Relaxed crystal structures

IrAlSi (F-43m), relaxed in r2SCAN:
{"group": "F-43m", "cell": {"a": 5.747}, "sites": [["Ir", "4a", 0, 0, 0], ["Al", "4c", 0.25, 0.25, 0.25], ["Si", "4d", 0.75, 0.75, 0.75]]}

IrGe2 (Fm-3m), relaxed in r2SCAN:
{"group": "Fm-3m", "cell": {"a": 5.917}, "sites": [["Ir", "4a", 0, 0, 0], ["Ge", "8c", 0.25, 0.25, 0.25]]}

IrGa2Al (P63/mmc), relaxed in r2SCAN:
{"group": "P6_3/mmc", "cell": {"a": 4.274, "c": 7.926}, "sites": [["Ir", "2c", "1/3", "2/3", 0.25], ["Al", "2b", 0, 0, 0.25], ["Ga", "4f", "1/3", "2/3", 0.5795]]}

Ir2SnSb2 (P63/mmc), relaxed in r2SCAN:
{"group": "P6_3/mmc", "cell": {"a": 4.339, "c": 12.885}, "sites": [["Ir", "4f", "1/3", "2/3", 0.141], ["Sn", "2b", 0, 0, 0.25], ["Sb", "4f", "1/3", "2/3", 0.9263]]}

NiIr2Ge6 (Immm), relaxed in r2SCAN:
{"group": "Immm", "cell": {"a": 4.127, "b": 12.393, "c": 5.83}, "sites": [["Ni", "2a", 0, 0, 0], ["Ir", "4g", 0, 0.3352, 0], ["Ge", "4j", 0.5, 0, 0.2367], ["Ge", "8l", 0, 0.1634, 0.2427]]}

NiIr2Ge6 (P4/mbm), relaxed in r2SCAN:
{"group": "P4/mbm", "cell": {"a": 5.853, "c": 8.445}, "sites": [["Ir", "4e", 0, 0, 0.1634], ["Ni", "2c", 0, 0.5, 0.5], ["Ge", "4g", 0.1491, 0.6491, 0], ["Ge", "8k", 0.251, 0.751, 0.3382]]}

NiIr2Ge6 (P-3m1), relaxed in r2SCAN:
{"group": "P-3m1", "cell": {"a": 4.138, "c": 10.091}, "sites": [["Ni", "1a", 0, 0, 0], ["Ir", "2d", "1/3", "2/3", 0.3275], ["Ge", "2c", 0, 0, 0.2432], ["Ge", "2d", "1/3", "2/3", 0.0749], ["Ge", "2d", "1/3", "2/3", 0.5824]]}
